Relaxed surfaces of CaSr2NOF (Pnma)

Miller indices refer to the conventional cell with roughly a = 7.3 Å, b = 3.6 Å, c = 15.5 Å. A slab's termination, or an adsorbate's site, needn't be the most stable one. Unless it was free, the lattice is the bulk crystal's, which may come from another functional.

A (001) slab (4 Ca, 4 F, 4 N, 4 O and 8 Sr atoms), relaxed in r2SCAN:
24
Lattice="3.6581 0 0 0 7.2816 0 0 0 28.2697" pbc="T T F"
Sr 0.915 1.006 7.793
Sr 0.915 4.38 7.802
N 2.744 2.691 7.913
F 2.744 6.333 7.922
Ca 2.744 2.679 10.176
O 0.915 0.873 10.263
O 0.915 4.519 10.262
Ca 2.744 6.358 10.401
F 2.744 2.714 12.729
Sr 0.915 4.611 12.712
Sr 0.915 0.768 12.826
N 2.744 6.278 12.759
Sr 2.744 6.514 15.443
N 0.915 1.003 15.511
F 0.915 4.567 15.541
Sr 2.744 2.67 15.557
Ca 0.915 0.923 17.869
O 2.744 2.763 18.007
O 2.744 6.408 18.006
Ca 0.915 4.602 18.094
F 0.915 0.948 20.347
N 0.915 4.591 20.357
Sr 2.744 2.902 20.467
Sr 2.744 6.275 20.477

A (210) slab (16 Ca, 16 F, 16 N, 16 O and 32 Sr atoms), relaxed in r2SCAN:
96
Lattice="10.3222 0 0 0 15.4795 0 0 0 23.3393" pbc="T T F"
Sr 10.194 9.063 7.601
Sr 5.033 14.156 7.601
Sr 7.653 1.506 7.692
Sr 2.492 6.234 7.692
Sr 2.711 1.317 7.829
F 10.286 1.563 7.833
F 5.125 6.177 7.833
Sr 7.872 6.423 7.829
F 2.614 9.136 7.768
Sr 5.295 9.264 7.788
Sr 0.134 13.956 7.788
F 7.775 14.083 7.768
N 5.271 1.373 7.932
N 0.109 6.367 7.932
N 7.765 9.164 7.864
N 2.604 14.055 7.864
Ca 5.124 3.735 8.138
O 7.834 3.831 8.123
O 2.673 3.908 8.123
Ca 10.285 4.005 8.138
O 0.09 11.525 8.093
Ca 7.766 11.468 8.096
O 5.251 11.695 8.093
Ca 2.605 11.751 8.096
F 7.774 1.332 10.257
F 2.613 6.407 10.257
Sr 7.667 9.006 10.321
F 0.02 9.085 10.327
N 5.114 9.096 10.281
F 5.181 14.134 10.327
N 10.275 14.123 10.281
Sr 2.505 14.213 10.321
N 2.649 1.346 10.443
Sr 5.121 1.333 10.366
O 5.196 3.837 10.45
O 0.035 3.903 10.45
N 7.81 6.393 10.443
Sr 10.282 6.406 10.366
Sr 2.647 9.123 10.389
Ca 5.172 11.472 10.418
O 2.6 11.612 10.422
O 7.761 11.607 10.422
Ca 0.011 11.747 10.418
Sr 7.808 14.096 10.389
Sr 0.101 1.278 10.456
Ca 2.584 3.703 10.455
Ca 7.746 4.037 10.455
Sr 5.262 6.462 10.456
Ca 10.311 3.732 12.921
O 2.562 3.872 12.917
O 7.723 3.868 12.917
Ca 5.15 4.008 12.921
Sr 5.06 9.018 12.884
N 2.512 9.086 12.896
Ca 2.577 11.443 12.885
O 5.126 11.643 12.89
O 10.287 11.577 12.89
Ca 7.738 11.777 12.885
N 7.673 14.133 12.896
Sr 10.221 14.201 12.884
F 5.141 1.345 13.012
Sr 7.817 1.266 13.018
Sr 2.515 1.384 12.95
Sr 7.676 6.356 12.95
F 10.303 6.395 13.012
Sr 2.656 6.474 13.018
Sr 0.04 9.073 12.973
Sr 5.201 14.146 12.973
N 0.047 1.357 13.058
N 5.208 6.383 13.058
F 7.709 9.072 13.082
F 2.548 14.147 13.082
Ca 7.717 3.729 15.244
O 5.071 3.785 15.246
Ca 2.556 4.011 15.244
O 10.233 3.955 15.246
Ca 0.037 11.475 15.201
O 2.488 11.648 15.216
O 7.649 11.571 15.216
Ca 5.198 11.745 15.201
N 10.213 9.113 15.407
N 5.052 14.107 15.407
N 7.718 1.424 15.476
N 2.557 6.316 15.476
Sr 2.45 9.057 15.51
F 5.198 9.302 15.506
F 0.036 13.917 15.506
Sr 7.611 14.162 15.51
F 2.548 1.396 15.571
Sr 10.188 1.524 15.551
Sr 5.027 6.216 15.551
F 7.709 6.344 15.571
Sr 7.831 9.246 15.647
Sr 2.67 13.974 15.647
Sr 5.289 1.323 15.739
Sr 0.128 6.416 15.739

A (001) slab (8 Ca, 8 F, 8 N, 8 O and 16 Sr atoms), relaxed in r2SCAN with the first 24 atoms held:
48
Lattice="3.6581 0 0 0 7.2816 0 0 0 43.7492" pbc="T T F"
Sr 2.744 6.511 15.44
N 0.915 0.998 15.514
Sr 2.744 2.658 15.57
F 0.915 4.557 15.557
Ca 0.915 0.91 17.855
O 2.744 2.769 18.008
O 2.744 6.41 18.001
Ca 0.915 4.551 18.154
Sr 2.744 6.299 20.439
F 0.915 0.916 20.453
N 0.915 4.638 20.496
Sr 2.744 2.87 20.57
Sr 0.915 4.412 23.18
Sr 0.915 0.983 23.31
N 2.744 2.643 23.254
F 2.744 6.365 23.297
Ca 2.744 2.731 25.595
O 0.915 0.872 25.748
O 0.915 4.513 25.741
Ca 2.744 6.372 25.894
F 2.744 2.725 28.192
Sr 0.915 4.624 28.179
N 2.744 6.284 28.235
Sr 0.915 0.771 28.309
Sr 0.915 1.002 7.792
Sr 0.915 4.376 7.805
N 2.744 2.687 7.915
F 2.744 6.33 7.924
Ca 2.744 2.674 10.176
O 0.915 0.863 10.26
O 0.915 4.515 10.266
Ca 2.744 6.35 10.402
F 2.744 2.705 12.729
Sr 0.915 4.603 12.719
Sr 0.915 0.763 12.829
N 2.744 6.273 12.763
Sr 2.744 6.519 30.92
N 0.915 1.009 30.986
Sr 2.744 2.679 31.03
F 0.915 4.577 31.02
Ca 0.915 0.931 33.347
O 2.744 2.767 33.484
O 2.744 6.419 33.489
Ca 0.915 4.608 33.573
F 0.915 0.952 35.825
N 0.915 4.595 35.834
Sr 2.744 2.906 35.945
Sr 2.744 6.28 35.958
